Relaxed surfaces of ZrSnB2O6 (R-3)

Miller indices refer to the conventional cell with roughly a = 5.1 Å, c = 16.8 Å. A slab's termination, or an adsorbate's site, needn't be the most stable one. Unless it was free, the lattice is the bulk crystal's, which may come from another functional.

A (0001) slab with H added as an adsorbate (8 B, 1 H, 24 O, 4 Sn and 4 Zr atoms, net moment 1 μB), relaxed in r2SCAN+rVV10 with the first 29 atoms held:
41
Lattice="5.0392 0 0 0 8.7281 0 0 0 25.9206" pbc="T T F"
Sn 5.034 8.716 6.622
O 4.242 1.664 7.721
O 1.373 2.566 7.723
O 1.907 8.593 7.685
B 0.042 2.822 7.77
O 1.641 6.26 7.813
O 3.868 7.232 7.774
B 2.469 7.312 7.77
O 4.556 4.056 7.908
Zr 0.004 5.727 8.939
Zr 2.506 1.52 9.005
B 0 0 10.204
O 3.684 0.23 10.215
O 0.877 1.059 10.215
O 2.998 3.075 10.215
B 2.52 4.364 10.204
O 1.164 4.594 10.215
O 3.396 5.423 10.215
O 0.479 7.439 10.215
Sn 0 2.909 11.71
Sn 2.52 7.273 11.71
O 1.643 0.396 13.206
O 3.875 1.225 13.206
B 2.52 1.455 13.216
O 2.041 2.743 13.206
O 4.163 4.76 13.206
O 1.356 5.589 13.206
B 0 5.819 13.216
O 4.56 7.107 13.206
Zr 0.022 8.653 14.426
Zr 2.513 4.454 14.473
O 2.978 6.041 15.574
O 0.985 3.82 15.673
B 2.547 7.3 15.703
O 1.243 7.683 15.68
B 0.001 2.92 15.756
O 3.702 3.231 15.788
O 3.484 8.337 15.817
O 0.298 1.565 15.86
Sn 2.489 1.472 16.337
H 2.537 1.479 18.078

A (0001) slab with H added as an adsorbate (8 B, 1 H, 24 O, 4 Sn and 4 Zr atoms, net moment 1 μB), relaxed in r2SCAN+rVV10 with the first 29 atoms held:
41
Lattice="5.0392 0 0 0 8.7281 0 0 0 25.9206" pbc="T T F"
Sn 5.034 8.716 6.622
O 4.242 1.664 7.721
O 1.373 2.566 7.723
O 1.907 8.593 7.685
B 0.042 2.822 7.77
O 1.641 6.26 7.813
O 3.868 7.232 7.774
B 2.469 7.312 7.77
O 4.556 4.056 7.908
Zr 0.004 5.727 8.939
Zr 2.506 1.52 9.005
B 0 0 10.204
O 3.684 0.23 10.215
O 0.877 1.059 10.215
O 2.998 3.075 10.215
B 2.52 4.364 10.204
O 1.164 4.594 10.215
O 3.396 5.423 10.215
O 0.479 7.439 10.215
Sn 0 2.909 11.71
Sn 2.52 7.273 11.71
O 1.643 0.396 13.206
O 3.875 1.225 13.206
B 2.52 1.455 13.216
O 2.041 2.743 13.206
O 4.163 4.76 13.206
O 1.356 5.589 13.206
B 0 5.819 13.216
O 4.56 7.107 13.206
Zr 0.021 8.639 14.395
Zr 2.513 4.466 14.495
O 2.991 6.137 15.512
O 0.839 4.021 15.587
O 0.4 1.68 15.706
B 4.999 3.045 15.665
B 2.546 7.399 15.693
O 1.231 7.731 15.689
O 3.635 3.105 15.777
O 3.477 8.465 15.82
H 1.243 1.57 16.262
Sn 3.242 1.373 17.243

A (0001) slab with H added as an adsorbate (8 B, 1 H, 24 O, 4 Sn and 4 Zr atoms, net moment 1 μB), relaxed in r2SCAN+rVV10 with the first 29 atoms held:
41
Lattice="5.0392 0 0 0 8.7281 0 0 0 25.9206" pbc="T T F"
Sn 5.034 8.716 6.622
O 4.242 1.664 7.721
O 1.373 2.566 7.723
O 1.907 8.593 7.685
B 0.042 2.822 7.77
O 1.641 6.26 7.813
O 3.868 7.232 7.774
B 2.469 7.312 7.77
O 4.556 4.056 7.908
Zr 0.004 5.727 8.939
Zr 2.506 1.52 9.005
B 0 0 10.204
O 3.684 0.23 10.215
O 0.877 1.059 10.215
O 2.998 3.075 10.215
B 2.52 4.364 10.204
O 1.164 4.594 10.215
O 3.396 5.423 10.215
O 0.479 7.439 10.215
Sn 0 2.909 11.71
Sn 2.52 7.273 11.71
O 1.643 0.396 13.206
O 3.875 1.225 13.206
B 2.52 1.455 13.216
O 2.041 2.743 13.206
O 4.163 4.76 13.206
O 1.356 5.589 13.206
B 0 5.819 13.216
O 4.56 7.107 13.206
Zr 2.445 4.333 14.407
Zr 0.015 8.709 14.481
O 0.753 3.998 15.49
O 1.194 7.429 15.573
O 3.42 8.323 15.607
B 4.983 2.919 15.662
O 3.594 3.056 15.709
B 2.524 7.328 15.668
O 0.534 1.66 15.766
O 3.073 5.988 15.78
H 4.02 6.006 15.998
Sn 2.259 1.939 17.237

A (0001) slab (8 B, 24 O, 4 Sn and 4 Zr atoms), relaxed in r2SCAN+rVV10 with the first 29 atoms held:
40
Lattice="5.0392 0 0 0 8.7281 0 0 0 25.9206" pbc="T T F"
Sn 5.034 8.716 6.622
O 4.242 1.664 7.721
O 1.373 2.566 7.723
O 1.907 8.593 7.685
B 0.042 2.822 7.77
O 1.641 6.26 7.813
O 3.868 7.232 7.774
B 2.469 7.312 7.77
O 4.556 4.056 7.908
Zr 0.004 5.727 8.939
Zr 2.506 1.52 9.005
B 0 0 10.204
O 3.684 0.23 10.215
O 0.877 1.059 10.215
O 2.998 3.075 10.215
B 2.52 4.364 10.204
O 1.164 4.594 10.215
O 3.396 5.423 10.215
O 0.479 7.439 10.215
Sn 0 2.909 11.71
Sn 2.52 7.273 11.71
O 1.643 0.396 13.206
O 3.875 1.225 13.206
B 2.52 1.455 13.216
O 2.041 2.743 13.206
O 4.163 4.76 13.206
O 1.356 5.589 13.206
B 0 5.819 13.216
O 4.56 7.107 13.206
Zr 0.013 8.663 14.416
Zr 2.516 4.455 14.482
O 3.003 6.127 15.513
O 3.689 2.952 15.647
O 0.876 3.923 15.606
O 0.61 1.59 15.734
B 0.048 2.871 15.65
B 2.478 7.36 15.651
O 1.147 7.617 15.698
O 3.317 8.519 15.7
Sn 2.521 1.466 16.799
